Relaxed structures from a DFT study of these cases:
- methanethiol adsorbed on methylated amorphous SiO2 (a model of SiOCH), with 2.8 Si-CH3 and 1.4 OH per nm²
- the reaction MeSH → SMe* + H* (by S-H scission, opening one of the surface's Si-O bonds; MeSH = methanethiol) on methylated amorphous SiO2 (a model of SiOCH), with 2.8 Si-CH3 and 1.4 OH per nm²
- the reaction OH* + MeSH → SMe* + H2O (MeSH = methanethiol) on methylated amorphous SiO2 (a model of SiOCH), with 2.8 Si-CH3 and 1.4 OH per nm²

They can include metastable forms and reference structures, such as a clean host or a free molecule. Learned potentials proposed many of the starting structures, and made any amorphous part.

A slab (C5H24O56SSi29), relaxed in r2SCAN+rVV10 with the first 34 atoms held:
115
Lattice="12.0481 0 0 -0.1842 12.0409 0 0 0 30" pbc="T T F"
H 6.495 8.504 6
H 1.397 2.37 6.221
H 5.891 4.253 6.189
H 11.44 11.547 6.236
O 0.269 11.59 6.618
O 0.771 2.226 6.933
O 8.161 3.645 7.092
H 10.634 4.226 7.212
Si 6.606 3.958 7.436
Si 6.571 8.685 7.449
Si 0.771 0.764 7.654
O 7.192 10.182 7.744
H 2.94 4.14 7.884
Si 9.444 3.98 8.027
O 5.941 2.668 8.148
O 7.549 7.546 8.092
O 5.076 8.57 8.086
O 2.237 0.405 8.21
O 6.488 5.182 8.481
O 9.145 0.083 8.704
O 11.695 0.874 8.784
O 9.067 5.368 8.81
O 3.884 10.753 8.875
O 9.703 2.679 8.951
Si 7.654 6.183 8.968
Si 7.948 10.878 9
Si 3.326 0.06 9.346
Si 10.2 1.178 9.301
Si 4.285 9.267 9.312
O 8.806 9.659 9.647
O 2.968 8.441 9.835
O 6.863 11.426 10.101
O 5.329 9.28 10.562
O 2.308 11.819 10.685
Si 3.017 4.299 9.331
O 3.019 5.894 9.468
O 4.473 1.163 9.663
Si 5.368 2.514 9.671
O 4.383 3.743 9.991
O 1.802 3.604 10.153
O 7.306 6.463 10.516
Si 2.851 7.023 10.58
O 6.536 2.628 10.812
O 10.327 1.087 10.903
Si 9.198 9.482 11.215
O 1.41 6.785 11.29
O 11.727 3.259 11.544
O 10.674 10.033 11.486
O 4.134 7.035 11.586
Si 1.297 3.318 11.667
O 9.02 7.967 11.719
Si 7.091 11.47 11.715
Si 10.469 2.328 11.932
O 9.043 3.154 11.874
Si 4.973 8.401 11.919
Si 7.58 2.412 12.039
Si 7.676 7.089 11.952
Si 1.998 0.293 12.127
O 7.937 0.848 12.057
O 8.167 10.347 12.098
O 1.967 1.929 12.213
O 0.311 11.833 12.33
O 6.411 7.964 12.517
O 1.689 4.571 12.651
O 5.86 11.284 12.748
Si 1.159 6.122 12.756
Si 11.43 10.608 12.791
O 3.989 9.251 12.876
O 8.001 5.961 13.035
O 0.277 9.357 13.284
O 2.739 11.619 13.25
O 10.766 1.812 13.418
O 11.7 6.123 13.359
O 7.07 2.755 13.54
H 9.224 3.892 13.744
O 1.932 7.175 13.74
O 10.413 11.245 13.895
Si 3.35 10.282 13.952
Si 1.132 8.48 14.348
H 3.396 1.934 14.449
Si 5.958 11.263 14.414
Si 10.324 0.704 14.521
O 9.164 4.276 14.629
Si 8.501 5.771 14.577
H 7.029 9.122 14.711
H 8.259 10.379 14.727
O 8.768 0.996 14.826
O 6.214 0.744 14.942
Si 7.386 1.867 14.914
Si 11.301 6.478 14.939
O 2.264 9.502 14.878
O 9.711 6.807 14.953
O 4.513 10.745 14.952
C 7.253 10.133 15.055
H 2.474 3.211 15.258
C 3.157 2.378 15.411
H 6.218 5.507 15.428
O 0.061 7.851 15.382
H 11.471 4.153 15.738
C 7.106 6.061 15.734
H 6.856 7.124 15.733
H 0.049 0.833 15.923
O 11.128 0.906 15.896
H 4.064 2.732 15.896
H 0.881 5.103 16.111
C 11.837 5.126 16.065
H 7.225 10.14 16.147
H 3.133 0.154 16.289
S 2.298 1.189 16.48
C 7.268 2.777 16.501
H 6.407 3.443 16.53
H 8.166 3.348 16.718
H 7.358 5.784 16.758
H 11.476 5.305 17.08
H 7.132 2.027 17.284

A slab (C5H24O56SSi29), relaxed in r2SCAN+rVV10 with the first 34 atoms held:
115
Lattice="12.0481 0 0 -0.1842 12.0409 0 0 0 30" pbc="T T F"
H 6.495 8.504 6
H 1.397 2.37 6.221
H 5.891 4.253 6.189
H 11.44 11.547 6.236
O 0.269 11.59 6.618
O 0.771 2.226 6.933
O 8.161 3.645 7.092
H 10.634 4.226 7.212
Si 6.606 3.958 7.436
Si 6.571 8.685 7.449
Si 0.771 0.764 7.654
O 7.192 10.182 7.744
H 2.94 4.14 7.884
Si 9.444 3.98 8.027
O 5.941 2.668 8.148
O 7.549 7.546 8.092
O 5.076 8.57 8.086
O 2.237 0.405 8.21
O 6.488 5.182 8.481
O 9.145 0.083 8.704
O 11.695 0.874 8.784
O 9.067 5.368 8.81
O 3.884 10.753 8.875
O 9.703 2.679 8.951
Si 7.654 6.183 8.968
Si 7.948 10.878 9
Si 3.326 0.06 9.346
Si 10.2 1.178 9.301
Si 4.285 9.267 9.312
O 8.806 9.659 9.647
O 2.968 8.441 9.835
O 6.863 11.426 10.101
O 5.329 9.28 10.562
O 2.308 11.819 10.685
Si 3.019 4.301 9.331
O 3.013 5.895 9.469
O 4.471 1.165 9.663
Si 5.368 2.515 9.671
O 4.386 3.747 9.99
O 1.807 3.603 10.154
O 7.303 6.466 10.515
Si 2.848 7.024 10.583
O 6.533 2.624 10.816
O 10.328 1.09 10.903
Si 9.2 9.481 11.214
O 1.409 6.786 11.296
O 11.728 3.264 11.534
O 10.675 10.035 11.482
O 4.133 7.034 11.587
Si 1.297 3.322 11.666
O 9.018 7.967 11.719
Si 7.095 11.469 11.714
Si 10.467 2.338 11.925
O 9.039 3.159 11.866
Si 4.968 8.402 11.917
Si 7.581 2.41 12.04
Si 7.672 7.092 11.951
Si 2.001 0.295 12.128
O 7.942 0.846 12.057
O 8.169 10.346 12.097
O 1.97 1.933 12.217
O 0.311 11.841 12.332
O 6.407 7.967 12.517
O 1.684 4.573 12.654
O 5.864 11.277 12.744
Si 1.156 6.124 12.764
Si 11.425 10.617 12.789
O 3.971 9.257 12.858
O 7.994 5.96 13.032
O 0.275 9.368 13.283
O 2.737 11.633 13.267
O 10.765 1.832 13.415
O 11.698 6.125 13.371
O 7.078 2.745 13.546
O 1.927 7.183 13.744
H 9.223 3.895 13.751
O 10.397 11.256 13.881
Si 3.354 10.284 13.951
Si 1.127 8.49 14.347
Si 5.973 11.243 14.408
Si 10.336 0.717 14.513
O 9.167 4.287 14.632
Si 8.494 5.777 14.574
H 2.555 1.962 14.658
H 7.083 9.113 14.662
H 8.283 10.395 14.748
O 8.779 0.995 14.839
O 6.225 0.721 14.946
Si 7.389 1.854 14.919
Si 11.288 6.496 14.945
O 9.697 6.824 14.944
O 2.26 9.513 14.878
O 4.533 10.714 14.942
C 7.275 10.118 15.042
H 6.226 5.455 15.436
O 0.049 7.872 15.38
C 7.092 6.052 15.726
H 6.8 7.103 15.693
H 0.019 1.353 15.797
H 11.409 4.195 15.807
O 11.206 0.894 15.853
S 2.111 2.218 15.899
H 0.849 5.106 16.13
C 11.807 5.165 16.099
H 7.219 10.09 16.133
H 2.071 11.874 16.34
H 3.834 0.643 16.537
C 7.239 2.765 16.502
H 6.311 3.335 16.546
C 2.763 0.725 16.7
H 8.079 3.425 16.695
H 7.351 5.812 16.758
H 11.465 5.387 17.113
H 7.201 2.011 17.292
H 2.561 0.841 17.763

A slab (C5H24O56SSi29), relaxed in r2SCAN+rVV10 with the first 34 atoms held:
115
Lattice="12.0481 0 0 -0.1842 12.0409 0 0 0 30" pbc="T T F"
H 6.495 8.504 6
H 1.397 2.37 6.221
H 5.891 4.253 6.189
H 11.44 11.547 6.236
O 0.269 11.59 6.618
O 0.771 2.226 6.933
O 8.161 3.645 7.092
H 10.634 4.226 7.212
Si 6.606 3.958 7.436
Si 6.571 8.685 7.449
Si 0.771 0.764 7.654
O 7.192 10.182 7.744
H 2.94 4.14 7.884
Si 9.444 3.98 8.027
O 5.941 2.668 8.148
O 7.549 7.546 8.092
O 5.076 8.57 8.086
O 2.237 0.405 8.21
O 6.488 5.182 8.481
O 9.145 0.083 8.704
O 11.695 0.874 8.784
O 9.067 5.368 8.81
O 3.884 10.753 8.875
O 9.703 2.679 8.951
Si 7.654 6.183 8.968
Si 7.948 10.878 9
Si 3.326 0.06 9.346
Si 10.2 1.178 9.301
Si 4.285 9.267 9.312
O 8.806 9.659 9.647
O 2.968 8.441 9.835
O 6.863 11.426 10.101
O 5.329 9.28 10.562
O 2.308 11.819 10.685
Si 3.017 4.299 9.329
O 3.018 5.893 9.47
O 4.473 1.163 9.662
Si 5.367 2.514 9.67
O 4.381 3.743 9.993
O 1.798 3.598 10.14
O 7.305 6.462 10.517
Si 2.849 7.024 10.581
O 6.535 2.626 10.81
O 10.326 1.089 10.903
Si 9.2 9.48 11.213
O 1.404 6.789 11.283
O 11.724 3.266 11.537
O 10.679 10.025 11.483
O 4.131 7.035 11.589
Si 1.295 3.316 11.654
O 9.016 7.967 11.719
Si 7.093 11.47 11.715
Si 10.464 2.337 11.925
O 9.038 3.159 11.867
Si 4.968 8.405 11.921
Si 7.577 2.415 12.038
Si 7.672 7.089 11.954
Si 2.001 0.292 12.13
O 7.937 0.849 12.064
O 8.174 10.352 12.096
O 1.962 1.929 12.204
O 0.312 11.83 12.331
O 6.407 7.964 12.517
O 1.693 4.572 12.633
O 5.862 11.278 12.744
Si 1.159 6.122 12.75
Si 11.433 10.602 12.788
O 3.98 9.259 12.869
O 7.997 5.961 13.038
O 0.271 9.354 13.296
O 2.734 11.623 13.261
O 10.763 1.822 13.414
O 11.703 6.117 13.356
O 7.068 2.766 13.536
H 9.211 3.897 13.737
O 1.935 7.175 13.73
O 10.399 11.242 13.879
Si 3.352 10.286 13.96
H 3.673 4.545 14.321
Si 1.138 8.476 14.352
Si 5.963 11.258 14.41
Si 10.318 0.696 14.491
O 9.166 4.277 14.625
Si 8.5 5.774 14.58
H 3.718 1.918 14.746
H 7.067 9.128 14.685
H 8.275 10.402 14.745
O 8.781 1.038 14.843
O 6.227 0.74 14.928
Si 7.376 1.884 14.914
H 2.034 2.493 14.937
Si 11.304 6.473 14.936
O 9.716 6.807 14.946
O 2.266 9.5 14.881
O 4.526 10.735 14.949
C 7.267 10.136 15.049
C 3.034 2.492 15.368
O 0.068 7.841 15.383
H 6.261 5.414 15.506
S 3.639 4.185 15.614
H 11.425 4.157 15.702
C 7.111 6.055 15.743
H 6.782 7.094 15.665
O 11.258 0.775 15.809
H 0.87 5.047 16.078
C 11.826 5.107 16.052
H 7.217 10.122 16.141
H 11.148 1.53 16.389
H 2.996 2.035 16.355
C 7.231 2.782 16.504
H 6.303 3.354 16.541
H 8.07 3.441 16.705
H 7.398 5.878 16.78
H 11.476 5.283 17.072
H 7.184 2.021 17.287

A slab (C5H24O56SSi29), relaxed in r2SCAN+rVV10 with the first 34 atoms held:
115
Lattice="12.0481 0 0 -0.1842 12.0409 0 0 0 30" pbc="T T F"
H 6.495 8.504 6
H 1.397 2.37 6.221
H 5.891 4.253 6.189
H 11.44 11.547 6.236
O 0.269 11.59 6.618
O 0.771 2.226 6.933
O 8.161 3.645 7.092
H 10.634 4.226 7.212
Si 6.606 3.958 7.436
Si 6.571 8.685 7.449
Si 0.771 0.764 7.654
O 7.192 10.182 7.744
H 2.94 4.14 7.884
Si 9.444 3.98 8.027
O 5.941 2.668 8.148
O 7.549 7.546 8.092
O 5.076 8.57 8.086
O 2.237 0.405 8.21
O 6.488 5.182 8.481
O 9.145 0.083 8.704
O 11.695 0.874 8.784
O 9.067 5.368 8.81
O 3.884 10.753 8.875
O 9.703 2.679 8.951
Si 7.654 6.183 8.968
Si 7.948 10.878 9
Si 3.326 0.06 9.346
Si 10.2 1.178 9.301
Si 4.285 9.267 9.312
O 8.806 9.659 9.647
O 2.968 8.441 9.835
O 6.863 11.426 10.101
O 5.329 9.28 10.562
O 2.308 11.819 10.685
Si 3.017 4.299 9.331
O 3.012 5.894 9.469
O 4.471 1.165 9.663
Si 5.368 2.515 9.671
O 4.385 3.746 9.99
O 1.805 3.599 10.153
O 7.306 6.465 10.516
Si 2.848 7.024 10.582
O 6.535 2.626 10.812
O 10.328 1.089 10.903
Si 9.2 9.482 11.214
O 1.408 6.787 11.295
O 11.729 3.261 11.541
O 10.675 10.036 11.485
O 4.134 7.033 11.585
Si 1.299 3.32 11.668
O 9.019 7.967 11.719
Si 7.094 11.469 11.714
Si 10.467 2.335 11.928
O 9.04 3.158 11.868
Si 4.969 8.401 11.917
Si 7.581 2.411 12.038
Si 7.674 7.092 11.953
Si 2.001 0.294 12.128
O 7.941 0.847 12.055
O 8.169 10.347 12.097
O 1.971 1.931 12.219
O 0.312 11.838 12.335
O 6.408 7.967 12.517
O 1.689 4.574 12.651
O 5.863 11.28 12.745
Si 1.159 6.123 12.762
Si 11.425 10.615 12.793
O 3.975 9.254 12.862
O 7.997 5.964 13.036
O 0.271 9.365 13.289
O 2.739 11.629 13.262
O 10.761 1.825 13.418
O 11.702 6.121 13.37
O 7.073 2.748 13.541
H 9.22 3.895 13.745
O 1.93 7.183 13.742
O 10.4 11.255 13.887
Si 3.354 10.282 13.951
Si 1.128 8.487 14.349
Si 5.966 11.252 14.41
Si 10.325 0.715 14.519
O 9.16 4.279 14.629
Si 8.498 5.774 14.578
H 2.681 1.772 14.696
H 7.043 9.115 14.723
H 8.273 10.373 14.706
O 8.766 0.99 14.834
O 6.211 0.732 14.942
Si 7.381 1.86 14.915
Si 11.298 6.485 14.947
O 2.261 9.511 14.879
O 4.529 10.718 14.945
O 9.707 6.812 14.953
C 7.271 10.131 15.049
H 6.221 5.488 15.436
O 0.058 7.86 15.385
C 7.102 6.057 15.736
H 6.838 7.116 15.728
H 0.038 1.226 15.818
H 11.371 4.19 15.835
O 11.165 0.908 15.874
S 2.163 2.095 15.892
H 0.863 5.038 16.059
C 11.824 5.147 16.09
H 7.257 10.154 16.142
C 7.239 2.77 16.498
H 6.334 3.378 16.531
H 2.423 11.846 16.589
H 4.056 0.838 16.712
H 8.102 3.397 16.704
H 7.359 5.789 16.761
C 2.979 0.791 16.858
H 11.552 5.398 17.118
H 7.16 2.017 17.287
H 2.741 0.994 17.9

A slab (C5H24O56SSi29), relaxed in r2SCAN+rVV10 with the first 34 atoms held:
115
Lattice="12.0481 0 0 -0.1842 12.0409 0 0 0 30" pbc="T T F"
H 6.495 8.504 6
H 1.397 2.37 6.221
H 5.891 4.253 6.189
H 11.44 11.547 6.236
O 0.269 11.59 6.618
O 0.771 2.226 6.933
O 8.161 3.645 7.092
H 10.634 4.226 7.212
Si 6.606 3.958 7.436
Si 6.571 8.685 7.449
Si 0.771 0.764 7.654
O 7.192 10.182 7.744
H 2.94 4.14 7.884
Si 9.444 3.98 8.027
O 5.941 2.668 8.148
O 7.549 7.546 8.092
O 5.076 8.57 8.086
O 2.237 0.405 8.21
O 6.488 5.182 8.481
O 9.145 0.083 8.704
O 11.695 0.874 8.784
O 9.067 5.368 8.81
O 3.884 10.753 8.875
O 9.703 2.679 8.951
Si 7.654 6.183 8.968
Si 7.948 10.878 9
Si 3.326 0.06 9.346
Si 10.2 1.178 9.301
Si 4.285 9.267 9.312
O 8.806 9.659 9.647
O 2.968 8.441 9.835
O 6.863 11.426 10.101
O 5.329 9.28 10.562
O 2.308 11.819 10.685
Si 3.015 4.298 9.329
O 3.014 5.892 9.473
O 4.473 1.163 9.663
Si 5.367 2.515 9.671
O 4.38 3.742 9.995
O 1.796 3.592 10.135
O 7.307 6.463 10.517
Si 2.847 7.025 10.583
O 6.536 2.63 10.81
O 10.327 1.086 10.903
Si 9.199 9.481 11.213
O 1.405 6.793 11.289
O 11.724 3.261 11.541
O 10.679 10.026 11.476
O 4.131 7.036 11.589
Si 1.294 3.315 11.652
O 9.017 7.968 11.72
Si 7.094 11.471 11.715
Si 10.467 2.329 11.931
O 9.043 3.155 11.873
Si 4.968 8.405 11.921
Si 7.579 2.416 12.039
Si 7.673 7.09 11.955
Si 2.003 0.295 12.128
O 7.937 0.851 12.056
O 8.178 10.356 12.098
O 1.965 1.931 12.205
O 0.314 11.831 12.33
O 6.408 7.967 12.517
O 1.698 4.572 12.624
O 5.865 11.278 12.747
Si 1.165 6.12 12.755
Si 11.44 10.596 12.779
O 3.98 9.259 12.87
O 7.997 5.966 13.041
O 0.286 9.35 13.277
O 2.732 11.628 13.264
O 10.771 1.806 13.415
O 11.711 6.115 13.364
O 7.07 2.764 13.537
H 9.22 3.905 13.725
O 1.945 7.174 13.732
O 10.421 11.226 13.893
Si 3.355 10.289 13.958
H 3.759 4.376 14.147
Si 1.144 8.474 14.343
Si 5.964 11.263 14.414
Si 10.317 0.689 14.496
O 9.176 4.28 14.615
Si 8.508 5.774 14.581
H 7.047 9.124 14.708
H 8.27 10.386 14.735
O 8.775 1.015 14.816
O 6.224 0.745 14.933
H 3.685 1.824 14.879
Si 7.384 1.881 14.915
Si 11.31 6.474 14.944
O 9.721 6.812 14.945
O 2.261 9.51 14.879
O 4.524 10.739 14.95
H 2.022 2.486 14.986
C 7.262 10.135 15.055
C 3.02 2.493 15.421
O 0.07 7.853 15.378
S 3.693 4.178 15.474
H 6.272 5.418 15.518
H 6.804 7.094 15.689
H 11.414 4.17 15.796
C 7.127 6.053 15.753
O 11.177 0.875 15.856
H 11.81 0.196 16.091
H 0.886 5.054 16.057
C 11.842 5.132 16.077
H 7.225 10.137 16.148
H 2.959 2.162 16.457
C 7.27 2.776 16.506
H 6.358 3.373 16.551
H 8.131 3.407 16.702
H 7.424 5.863 16.785
H 11.546 5.356 17.104
H 7.21 2.014 17.287

A slab (C5H24O56SSi29), relaxed in r2SCAN+rVV10 with the first 34 atoms held:
115
Lattice="12.0481 0 0 -0.1842 12.0409 0 0 0 30" pbc="T T F"
H 6.495 8.504 6
H 1.397 2.37 6.221
H 5.891 4.253 6.189
H 11.44 11.547 6.236
O 0.269 11.59 6.618
O 0.771 2.226 6.933
O 8.161 3.645 7.092
H 10.634 4.226 7.212
Si 6.606 3.958 7.436
Si 6.571 8.685 7.449
Si 0.771 0.764 7.654
O 7.192 10.182 7.744
H 2.94 4.14 7.884
Si 9.444 3.98 8.027
O 5.941 2.668 8.148
O 7.549 7.546 8.092
O 5.076 8.57 8.086
O 2.237 0.405 8.21
O 6.488 5.182 8.481
O 9.145 0.083 8.704
O 11.695 0.874 8.784
O 9.067 5.368 8.81
O 3.884 10.753 8.875
O 9.703 2.679 8.951
Si 7.654 6.183 8.968
Si 7.948 10.878 9
Si 3.326 0.06 9.346
Si 10.2 1.178 9.301
Si 4.285 9.267 9.312
O 8.806 9.659 9.647
O 2.968 8.441 9.835
O 6.863 11.426 10.101
O 5.329 9.28 10.562
O 2.308 11.819 10.685
Si 3.016 4.298 9.33
O 3.011 5.892 9.47
O 4.473 1.164 9.661
Si 5.367 2.515 9.671
O 4.385 3.746 9.99
O 1.802 3.597 10.147
O 7.305 6.463 10.516
Si 2.848 7.024 10.58
O 6.532 2.626 10.818
O 10.325 1.086 10.902
Si 9.2 9.482 11.213
O 1.406 6.796 11.291
O 11.725 3.263 11.533
O 10.676 10.03 11.483
O 4.133 7.034 11.584
Si 1.296 3.314 11.662
O 9.018 7.968 11.72
Si 7.092 11.469 11.714
Si 10.466 2.335 11.923
O 9.039 3.158 11.863
Si 4.967 8.402 11.919
Si 7.581 2.41 12.04
Si 7.674 7.091 11.951
Si 2.003 0.295 12.132
O 7.939 0.846 12.059
O 8.172 10.349 12.098
O 1.964 1.929 12.21
O 0.313 11.832 12.328
O 6.407 7.963 12.517
O 1.683 4.573 12.639
O 5.861 11.275 12.743
Si 1.155 6.118 12.75
Si 11.438 10.603 12.785
O 3.977 9.25 12.873
O 8.004 5.965 13.035
O 0.284 9.348 13.273
O 2.732 11.616 13.26
O 10.761 1.822 13.409
O 11.694 6.131 13.354
O 7.091 2.747 13.55
H 9.223 3.888 13.738
O 1.93 7.161 13.745
O 10.42 11.228 13.901
Si 3.352 10.284 13.959
Si 1.14 8.475 14.336
Si 5.964 11.243 14.409
Si 10.358 0.703 14.505
O 9.189 4.284 14.619
Si 8.505 5.768 14.574
H 7.051 9.097 14.649
H 8.267 10.364 14.734
O 8.8 0.989 14.838
O 6.25 0.716 14.945
Si 7.408 1.848 14.916
Si 11.299 6.475 14.935
O 2.262 9.497 14.881
O 9.709 6.811 14.965
C 7.257 10.097 15.033
O 4.527 10.721 14.95
H 6.245 5.413 15.439
O 0.054 7.862 15.375
C 7.097 6.033 15.722
H 6.782 7.077 15.669
O 11.281 0.936 15.798
H 11.466 4.162 15.764
H 0.894 5.093 16.08
C 11.85 5.136 16.066
H 7.198 10.062 16.124
H 11.611 0.172 16.312
C 7.28 2.754 16.505
H 6.354 3.327 16.568
H 8.125 3.412 16.687
H 7.359 5.816 16.758
H 11.597 9.493 16.803
H 9.325 10.951 16.999
H 11.519 5.335 17.088
H 7.25 1.997 17.292
S 11.607 10.496 17.701
C 9.81 10.629 17.918
H 9.393 9.682 18.25
H 9.648 11.382 18.686

A slab (C4H20O56Si29), relaxed in r2SCAN+rVV10 with the first 34 atoms held:
109
Lattice="12.0481 0 0 -0.1842 12.0409 0 0 0 30" pbc="T T F"
H 6.495 8.504 6
H 1.397 2.37 6.221
H 5.891 4.253 6.189
H 11.44 11.547 6.236
O 0.269 11.59 6.618
O 0.771 2.226 6.933
O 8.161 3.645 7.092
H 10.634 4.226 7.212
Si 6.606 3.958 7.436
Si 6.571 8.685 7.449
Si 0.771 0.764 7.654
O 7.192 10.182 7.744
H 2.94 4.14 7.884
Si 9.444 3.98 8.027
O 5.941 2.668 8.148
O 7.549 7.546 8.092
O 5.076 8.57 8.086
O 2.237 0.405 8.21
O 6.488 5.182 8.481
O 9.145 0.083 8.704
O 11.695 0.874 8.784
O 9.067 5.368 8.81
O 3.884 10.753 8.875
O 9.703 2.679 8.951
Si 7.654 6.183 8.968
Si 7.948 10.878 9
Si 3.326 0.06 9.346
Si 10.2 1.178 9.301
Si 4.285 9.267 9.312
O 8.806 9.659 9.647
O 2.968 8.441 9.835
O 6.863 11.426 10.101
O 5.329 9.28 10.562
O 2.308 11.819 10.685
Si 3.015 4.298 9.331
O 3.011 5.893 9.469
O 4.473 1.164 9.661
Si 5.366 2.514 9.669
O 4.383 3.745 9.99
O 1.802 3.598 10.151
O 7.307 6.463 10.516
Si 2.85 7.024 10.581
O 6.536 2.624 10.809
O 10.323 1.087 10.904
Si 9.204 9.48 11.211
O 1.407 6.794 11.29
O 11.727 3.261 11.543
O 10.684 10.025 11.476
O 4.136 7.032 11.583
Si 1.299 3.315 11.667
O 9.019 7.967 11.719
Si 7.093 11.465 11.714
Si 10.466 2.334 11.927
O 9.039 3.156 11.869
Si 4.968 8.402 11.919
Si 7.578 2.412 12.036
Si 7.674 7.091 11.951
Si 2.006 0.293 12.134
O 7.933 0.846 12.069
O 8.18 10.352 12.095
O 1.966 1.928 12.214
O 0.315 11.831 12.333
O 6.409 7.964 12.517
O 1.684 4.575 12.644
O 5.864 11.262 12.741
Si 1.157 6.123 12.753
Si 11.435 10.603 12.783
O 3.975 9.248 12.868
O 8.003 5.962 13.034
O 0.272 9.352 13.29
O 2.739 11.616 13.259
O 10.756 1.819 13.417
O 11.695 6.127 13.355
O 7.072 2.762 13.537
H 9.207 3.885 13.747
O 1.928 7.17 13.743
O 10.393 11.236 13.872
Si 3.354 10.28 13.959
Si 1.135 8.48 14.351
Si 5.966 11.242 14.407
Si 10.319 0.687 14.492
O 9.163 4.276 14.631
Si 8.498 5.772 14.575
H 7.07 9.114 14.697
H 8.281 10.387 14.725
O 6.231 0.724 14.923
O 8.785 1.035 14.855
Si 7.373 1.869 14.908
Si 11.3 6.484 14.933
O 2.266 9.498 14.882
O 4.533 10.712 14.949
O 9.709 6.804 14.958
C 7.276 10.127 15.046
H 6.232 5.455 15.444
O 0.061 7.851 15.385
H 11.399 4.174 15.739
C 7.096 6.057 15.726
H 6.802 7.107 15.677
O 11.261 0.75 15.807
H 0.874 5.036 16.04
C 11.833 5.123 16.053
H 7.241 10.128 16.138
H 11.199 1.524 16.368
C 7.207 2.777 16.493
H 6.279 3.348 16.527
H 8.041 3.441 16.699
H 7.355 5.835 16.761
H 11.53 5.329 17.082
H 7.153 2.022 17.281

A slab (C5H24O56SSi29), relaxed in r2SCAN+rVV10 with the first 34 atoms held:
115
Lattice="12.0481 0 0 -0.1842 12.0409 0 0 0 30" pbc="T T F"
H 6.495 8.504 6
H 1.397 2.37 6.221
H 5.891 4.253 6.189
H 11.44 11.547 6.236
O 0.269 11.59 6.618
O 0.771 2.226 6.933
O 8.161 3.645 7.092
H 10.634 4.226 7.212
Si 6.606 3.958 7.436
Si 6.571 8.685 7.449
Si 0.771 0.764 7.654
O 7.192 10.182 7.744
H 2.94 4.14 7.884
Si 9.444 3.98 8.027
O 5.941 2.668 8.148
O 7.549 7.546 8.092
O 5.076 8.57 8.086
O 2.237 0.405 8.21
O 6.488 5.182 8.481
O 9.145 0.083 8.704
O 11.695 0.874 8.784
O 9.067 5.368 8.81
O 3.884 10.753 8.875
O 9.703 2.679 8.951
Si 7.654 6.183 8.968
Si 7.948 10.878 9
Si 3.326 0.06 9.346
Si 10.2 1.178 9.301
Si 4.285 9.267 9.312
O 8.806 9.659 9.647
O 2.968 8.441 9.835
O 6.863 11.426 10.101
O 5.329 9.28 10.562
O 2.308 11.819 10.685
Si 2.93 4.253 9.308
O 4.449 1.178 9.644
Si 5.309 2.541 9.641
O 2.775 5.832 9.576
O 1.733 3.343 9.914
O 4.321 3.773 9.971
O 7.322 6.444 10.528
Si 2.961 7.02 10.62
O 6.46 2.664 10.763
O 10.299 1.151 10.923
Si 9.162 9.508 11.251
O 11.694 3.309 11.416
O 4.359 6.999 11.435
Si 1.26 3.16 11.454
O 8.93 3.27 11.64
O 1.764 6.844 11.713
O 9.03 7.972 11.696
O 10.591 10.05 11.744
Si 7.059 11.534 11.711
Si 10.36 2.503 11.838
Si 5.046 8.406 11.923
Si 7.516 2.515 11.967
Si 7.711 7.075 11.96
Si 1.937 0.225 12.116
O 7.859 0.938 12.084
O 1.891 1.843 12.132
O 8.078 10.356 12.086
H 1.168 8.198 12.236
O 1.929 4.341 12.313
O 0.226 11.87 12.382
O 6.474 7.98 12.544
O 0.878 8.986 12.727
O 5.796 11.34 12.698
H 4.652 5.045 12.774
O 3.998 9.173 12.887
Si 1.685 5.772 12.98
Si 11.106 10.953 12.987
O 8.058 5.972 13.067
O 2.733 11.596 13.201
O 10.522 2.308 13.442
O 6.966 2.98 13.416
O 0.203 5.88 13.588
O 9.882 11.838 13.571
C 4.412 4.857 13.817
H 4.052 3.84 13.948
Si 3.355 10.273 13.917
H 9.649 3.877 14.259
Si 0.764 9.141 14.327
H 5.308 5.013 14.411
S 3.175 6.059 14.444
O 11.643 10.27 14.377
Si 5.902 11.416 14.361
Si 10.047 1.134 14.477
Si 8.696 5.904 14.571
O 10.043 6.826 14.624
H 7.156 9.4 14.694
O 6.068 0.929 14.784
H 8.273 10.756 14.77
Si 7.103 2.179 14.855
O 9.108 4.364 14.896
O 2.207 9.637 14.862
O 4.523 10.761 14.902
O 8.585 1.509 15.013
Si 11.594 6.49 14.965
C 7.28 10.423 15.055
O 0.335 7.887 15.231
O 11.064 1.044 15.728
H 11.61 0.254 15.783
H 6.526 6.099 15.772
H 7.441 7.604 15.772
C 7.528 6.52 15.851
H 7.199 10.419 16.145
H 5.614 3.542 16.245
H 11.446 4.377 16.212
C 6.624 3.141 16.339
C 11.835 5.377 16.401
H 7.315 3.943 16.575
H 0.852 5.3 16.626
H 7.911 6.297 16.849
H 6.613 2.441 17.178
H 11.331 5.773 17.285
